Relaxed crystal structures

GeSi2S6 (C2/c), relaxed in r2SCANh:
{"group": "C2/c", "cell": {"a": 12.412, "b": 12.717, "c": 5.822, "beta": 116.7}, "sites": [["Ge", "4e", 0, 0.212, 0.25], ["Si", "8f", 0.2205, 0.4192, 0.3537], ["S", "8f", 0.0992, 0.1037, 0.583], ["S", "8f", 0.119, 0.2917, 0.1139], ["S", "8f", 0.1702, 0.4324, 0.6566]]}

ZrGe7Si16S48 (C2), relaxed in r2SCANh:
{"group": "C2", "cell": {"a": 20.927, "b": 12.7, "c": 12.513, "beta": 95.5}, "sites": [["Zr", "2a", 0, 0, 0], ["Ge", "2b", 0, 0.4926, 0.5], ["Ge", "4c", 0.1247, 0.5673, 0.1243], ["Ge", "4c", 0.1267, 0.0669, 0.6222], ["Ge", "4c", 0.2491, 0.988, 0.249], ["Si", "4c", 0.0241, 0.2012, 0.7935], ["Si", "4c", 0.0251, 0.6974, 0.3056], ["Si", "4c", 0.1007, 0.3633, 0.322], ["Si", "4c", 0.1029, 0.8556, 0.8147], ["Si", "4c", 0.1496, 0.3576, 0.9314], ["Si", "4c", 0.1502, 0.8588, 0.4297], ["Si", "4c", 0.2251, 0.1975, 0.4443], ["Si", "4c", 0.2254, 0.6949, 0.9416], ["S", "4c", 0.023, 0.3507, 0.2005], ["S", "4c", 0.0256, 0.8444, 0.6919], ["S", "4c", 0.0352, 0.0739, 0.173], ["S", "4c", 0.0349, 0.5707, 0.6524], ["S", "4c", 0.0419, 0.6766, 0.1421], ["S", "4c", 0.0456, 0.1802, 0.6333], ["S", "4c", 0.0849, 0.388, 0.4848], ["S", "4c", 0.0871, 0.879, 0.9766], ["S", "4c", 0.0897, 0.4851, 0.9736], ["S", "4c", 0.0914, 0.9879, 0.4701], ["S", "4c", 0.0978, 0.2096, 0.9245], ["S", "4c", 0.1006, 0.7107, 0.4312], ["S", "4c", 0.1492, 0.2141, 0.3204], ["S", "4c", 0.1527, 0.7076, 0.8115], ["S", "4c", 0.1605, 0.4893, 0.2766], ["S", "4c", 0.1609, 0.986, 0.7738], ["S", "4c", 0.1672, 0.3805, 0.7687], ["S", "4c", 0.1669, 0.878, 0.2664], ["S", "4c", 0.2076, 0.6754, 0.1044], ["S", "4c", 0.2106, 0.1743, 0.6077], ["S", "4c", 0.2142, 0.0671, 0.0971], ["S", "4c", 0.2176, 0.5666, 0.5975], ["S", "4c", 0.2237, 0.3425, 0.0586], ["S", "4c", 0.2249, 0.8451, 0.5564]]}

ZrGe8Si15S48 (P1), relaxed in r2SCANh:
{"group": "P1", "cell": {"a": 12.216, "b": 12.332, "c": 12.537, "alpha": 85.65, "beta": 85.34, "gamma": 62.23}, "sites": [["Ge", "1a", 0.8995, 0.4755, 0.3125], ["Ge", "1a", 0.3584, 0.7555, 0.4319], ["Ge", "1a", 0.4038, 0.9595, 0.8076], ["Ge", "1a", 0.8637, 0.2612, 0.9135], ["Ge", "1a", 0.1529, 0.711, 0.0576], ["Ge", "1a", 0.6047, 0.0122, 0.1814], ["Ge", "1a", 0.6529, 0.2085, 0.5575], ["Ge", "1a", 0.1059, 0.5096, 0.6836], ["Zr", "1a", 0.0578, 0.237, 0.11], ["Si", "1a", 0.1746, -0.0066, 0.6251], ["Si", "1a", 0.1363, 0.2825, 0.5012], ["Si", "1a", 0.121, 0.9285, 0.2478], ["Si", "1a", 0.5823, 0.7279, 0.6137], ["Si", "1a", 0.6836, 0.4949, 0.1264], ["Si", "1a", 0.6358, 0.7831, 0.0001], ["Si", "1a", 0.6155, 0.444, 0.7334], ["Si", "1a", 0.3349, 0.476, 0.8644], ["Si", "1a", 0.4245, 0.2412, 0.3767], ["Si", "1a", 0.3926, 0.5246, 0.2496], ["Si", "1a", 0.3774, 0.1863, 0.9881], ["Si", "1a", 0.8358, 0.9737, 0.3683], ["Si", "1a", 0.9234, 0.7456, 0.8764], ["Si", "1a", 0.8863, 0.0297, 0.7499], ["Si", "1a", 0.8671, 0.6974, 0.4971], ["S", "1a", 0.712, 0.4895, 0.2908], ["S", "1a", 0.5489, 0.7328, 0.4497], ["S", "1a", 0.6231, 0.4009, 0.5719], ["S", "1a", 0.628, 0.8227, 0.1628], ["S", "1a", 0.0138, 0.4379, 0.163], ["S", "1a", 0.2389, 0.8077, 0.5808], ["S", "1a", 0.9476, 0.3539, 0.4596], ["S", "1a", 0.3127, 0.8593, 0.2773], ["S", "1a", 0.0291, 0.1195, 0.2642], ["S", "1a", 0.2342, 0.0844, 0.5007], ["S", "1a", 0.9754, 0.0928, 0.6267], ["S", "1a", 0.2866, 0.1235, 0.1059], ["S", "1a", 0.2137, -0.0187, 0.7889], ["S", "1a", 0.0501, 0.2431, 0.9165], ["S", "1a", 0.1246, 0.9014, 0.0813], ["S", "1a", 0.1331, 0.3191, 0.6641], ["S", "1a", 0.5141, 0.9144, 0.6538], ["S", "1a", 0.7916, 0.303, 0.0874], ["S", "1a", 0.4503, 0.8419, 0.9562], ["S", "1a", 0.8022, 0.3856, 0.7719], ["S", "1a", 0.5136, 0.6406, 0.7337], ["S", "1a", 0.7395, 0.5862, 0.0006], ["S", "1a", 0.4865, 0.5738, 0.1181], ["S", "1a", 0.7806, 0.632, 0.6204], ["S", "1a", 0.9591, 0.7415, 0.0397], ["S", "1a", 0.7967, 0.9831, 0.2045], ["S", "1a", 0.865, 0.6663, 0.3342], ["S", "1a", 0.8752, 0.0755, 0.9119], ["S", "1a", 0.2658, 0.6636, 0.9051], ["S", "1a", 0.4879, 0.0565, 0.3321], ["S", "1a", 0.2046, 0.593, 0.2064], ["S", "1a", 0.564, 0.1273, 0.0312], ["S", "1a", 0.2744, 0.3848, 0.9871], ["S", "1a", 0.4915, 0.3274, 0.2538], ["S", "1a", 0.226, 0.3425, 0.3758], ["S", "1a", 0.5343, 0.3802, 0.8632], ["S", "1a", 0.4621, 0.2315, 0.5403], ["S", "1a", 0.2985, 0.4827, 0.7007], ["S", "1a", 0.3849, 0.1468, 0.8244], ["S", "1a", 0.3845, 0.565, 0.4126], ["S", "1a", 0.7736, 0.16, 0.4093], ["S", "1a", 0.9929, 0.5581, 0.8364], ["S", "1a", 0.6975, 0.0993, 0.7108], ["S", "1a", 0.0576, 0.6242, 0.5334], ["S", "1a", 0.7682, 0.8941, 0.4967], ["S", "1a", 0.9867, 0.8329, 0.7514], ["S", "1a", 0.7245, 0.8449, 0.875], ["S", "1a", 0.033, 0.8583, 0.366]]}

SnGe7Si16S48 (C2), relaxed in r2SCANh:
{"group": "C2", "cell": {"a": 20.921, "b": 12.734, "c": 12.459, "beta": 95.46}, "sites": [["Sn", "2a", 0, 0, 0], ["Ge", "2b", 0, 0.5006, 0.5], ["Ge", "4c", 0.1251, 0.5761, 0.1244], ["Ge", "4c", 0.1255, 0.0761, 0.6235], ["Ge", "4c", 0.2489, 0.998, 0.2495], ["Si", "4c", 0.0252, 0.2096, 0.7992], ["Si", "4c", 0.0255, 0.7061, 0.306], ["Si", "4c", 0.0998, 0.3712, 0.3207], ["Si", "4c", 0.102, 0.8645, 0.8164], ["Si", "4c", 0.1503, 0.3682, 0.9304], ["Si", "4c", 0.1504, 0.8677, 0.4305], ["Si", "4c", 0.2243, 0.2068, 0.4446], ["Si", "4c", 0.2257, 0.7048, 0.9422], ["S", "4c", 0.0228, 0.3586, 0.1976], ["S", "4c", 0.0247, 0.8535, 0.6932], ["S", "4c", 0.0347, 0.5796, 0.6524], ["S", "4c", 0.0359, 0.0829, 0.1663], ["S", "4c", 0.0419, 0.6841, 0.1421], ["S", "4c", 0.0437, 0.1878, 0.6365], ["S", "4c", 0.0842, 0.3949, 0.4845], ["S", "4c", 0.0884, 0.8811, 0.9809], ["S", "4c", 0.0906, 0.4958, 0.9722], ["S", "4c", 0.0913, 0.9963, 0.471], ["S", "4c", 0.0997, 0.2207, 0.9278], ["S", "4c", 0.1009, 0.7198, 0.432], ["S", "4c", 0.1485, 0.2224, 0.3195], ["S", "4c", 0.1528, 0.7179, 0.8119], ["S", "4c", 0.1587, 0.9966, 0.7768], ["S", "4c", 0.1601, 0.4973, 0.2771], ["S", "4c", 0.1673, 0.3912, 0.767], ["S", "4c", 0.1667, 0.888, 0.2664], ["S", "4c", 0.2081, 0.6841, 0.1058], ["S", "4c", 0.2091, 0.184, 0.6086], ["S", "4c", 0.214, 0.0773, 0.0971], ["S", "4c", 0.2181, 0.5765, 0.5965], ["S", "4c", 0.2248, 0.353, 0.0577], ["S", "4c", 0.2256, 0.854, 0.557]]}

HfGe7Si16S48 (C2), relaxed in r2SCANh:
{"group": "C2", "cell": {"a": 20.942, "b": 12.716, "c": 12.493, "beta": 95.57}, "sites": [["Hf", "2a", 0, 0, 0], ["Ge", "2b", 0, 0.4967, 0.5], ["Ge", "4c", 0.1249, 0.5714, 0.1243], ["Ge", "4c", 0.1265, 0.071, 0.6227], ["Ge", "4c", 0.2489, 0.9931, 0.2493], ["Si", "4c", 0.0247, 0.2053, 0.7951], ["Si", "4c", 0.0254, 0.7017, 0.3054], ["Si", "4c", 0.1002, 0.3672, 0.322], ["Si", "4c", 0.1028, 0.8595, 0.8151], ["Si", "4c", 0.1502, 0.3627, 0.9306], ["Si", "4c", 0.1504, 0.8632, 0.4295], ["Si", "4c", 0.2246, 0.202, 0.445], ["Si", "4c", 0.2254, 0.6995, 0.942], ["S", "4c", 0.0227, 0.3544, 0.1999], ["S", "4c", 0.0252, 0.8488, 0.6926], ["S", "4c", 0.0349, 0.079, 0.1688], ["S", "4c", 0.0346, 0.5752, 0.6526], ["S", "4c", 0.042, 0.6804, 0.1417], ["S", "4c", 0.0449, 0.183, 0.6341], ["S", "4c", 0.0846, 0.3917, 0.4852], ["S", "4c", 0.0874, 0.8825, 0.9776], ["S", "4c", 0.09, 0.4895, 0.9732], ["S", "4c", 0.0916, 0.9919, 0.4703], ["S", "4c", 0.0992, 0.2147, 0.9248], ["S", "4c", 0.1009, 0.7152, 0.431], ["S", "4c", 0.1487, 0.2182, 0.3208], ["S", "4c", 0.1525, 0.7118, 0.8117], ["S", "4c", 0.1601, 0.4931, 0.2769], ["S", "4c", 0.1607, 0.9897, 0.7743], ["S", "4c", 0.1673, 0.3862, 0.7676], ["S", "4c", 0.1668, 0.8831, 0.2658], ["S", "4c", 0.2078, 0.6792, 0.1051], ["S", "4c", 0.2101, 0.1787, 0.6087], ["S", "4c", 0.2139, 0.0724, 0.0971], ["S", "4c", 0.218, 0.5715, 0.5969], ["S", "4c", 0.2246, 0.3475, 0.0578], ["S", "4c", 0.2254, 0.8495, 0.556]]}

Ge8Si15CS48 (P1), relaxed in r2SCANh:
{"group": "P1", "cell": {"a": 12.149, "b": 12.169, "c": 12.356, "alpha": 85.44, "beta": 85.38, "gamma": 62.75}, "sites": [["Ge", "1a", 0.8995, 0.4755, 0.3125], ["Ge", "1a", 0.3459, 0.7874, 0.4411], ["Ge", "1a", 0.3905, 0.9901, 0.8195], ["Ge", "1a", 0.8525, 0.2814, 0.9509], ["Ge", "1a", 0.1448, 0.7386, 0.0673], ["Ge", "1a", 0.5916, 0.0352, 0.1946], ["Ge", "1a", 0.6427, 0.239, 0.5678], ["Ge", "1a", 0.0964, 0.5373, 0.6906], ["C", "1a", 0.0748, 0.2515, 0.1255], ["Si", "1a", 0.1623, 0.0194, 0.6364], ["Si", "1a", 0.1261, 0.305, 0.5111], ["Si", "1a", 0.1157, 0.9759, 0.2404], ["Si", "1a", 0.578, 0.7545, 0.6241], ["Si", "1a", 0.6637, 0.5191, 0.1376], ["Si", "1a", 0.6259, 0.8068, 0.014], ["Si", "1a", 0.6187, 0.4651, 0.7537], ["Si", "1a", 0.3268, 0.5047, 0.8736], ["Si", "1a", 0.4115, 0.271, 0.3863], ["Si", "1a", 0.3772, 0.5567, 0.2618], ["Si", "1a", 0.345, 0.2242, 1.0015], ["Si", "1a", 0.8244, 1.0084, 0.3673], ["Si", "1a", 0.9138, 0.7685, 0.8871], ["Si", "1a", 0.8755, 0.056, 0.7618], ["Si", "1a", 0.8679, 0.7131, 0.4905], ["S", "1a", 0.7014, 0.5151, 0.3022], ["S", "1a", 0.5381, 0.7628, 0.4591], ["S", "1a", 0.6248, 0.428, 0.5878], ["S", "1a", 0.6231, 0.841, 0.1799], ["S", "1a", 0.0065, 0.4185, 0.1519], ["S", "1a", 0.2324, 0.8308, 0.5955], ["S", "1a", 0.9385, 0.3692, 0.4699], ["S", "1a", 0.3033, 0.9022, 0.2871], ["S", "1a", 0.0182, 0.1769, 0.2356], ["S", "1a", 0.2278, 0.107, 0.5107], ["S", "1a", 0.9637, 0.1188, 0.6341], ["S", "1a", 0.2475, 0.171, 0.1322], ["S", "1a", 0.1978, 0.0148, 0.8021], ["S", "1a", 0.0506, 0.2404, 0.9829], ["S", "1a", 0.12, 0.9316, 0.0779], ["S", "1a", 0.1183, 0.346, 0.6756], ["S", "1a", 0.508, 0.943, 0.6671], ["S", "1a", 0.7292, 0.3307, 0.0986], ["S", "1a", 0.4357, 0.8802, 0.9757], ["S", "1a", 0.8078, 0.3967, 0.7966], ["S", "1a", 0.5197, 0.6641, 0.7536], ["S", "1a", 0.7256, 0.6088, 0.0101], ["S", "1a", 0.4656, 0.6196, 0.1348], ["S", "1a", 0.7771, 0.6542, 0.6198], ["S", "1a", 0.954, 0.7589, 0.0523], ["S", "1a", 0.7834, 1.0166, 0.2028], ["S", "1a", 0.8832, 0.6664, 0.3256], ["S", "1a", 0.869, 0.0934, 0.9273], ["S", "1a", 0.2605, 0.6928, 0.9142], ["S", "1a", 0.4782, 0.0819, 0.3481], ["S", "1a", 0.1877, 0.6289, 0.2233], ["S", "1a", 0.5354, 0.1473, 0.0411], ["S", "1a", 0.2565, 0.4223, 1.0006], ["S", "1a", 0.4742, 0.3584, 0.258], ["S", "1a", 0.2129, 0.3703, 0.3843], ["S", "1a", 0.5256, 0.4026, 0.8774], ["S", "1a", 0.4488, 0.268, 0.5513], ["S", "1a", 0.2892, 0.5113, 0.7082], ["S", "1a", 0.3592, 0.1846, 0.8355], ["S", "1a", 0.3751, 0.5933, 0.4266], ["S", "1a", 0.7525, 0.1961, 0.4115], ["S", "1a", 0.9799, 0.5814, 0.8432], ["S", "1a", 0.6882, 0.1193, 0.7181], ["S", "1a", 0.0536, 0.6521, 0.5371], ["S", "1a", 0.7651, 0.9118, 0.49], ["S", "1a", 0.9769, 0.8577, 0.7607], ["S", "1a", 0.7152, 0.87, 0.8873], ["S", "1a", 0.0232, 0.9206, 0.3704]]}
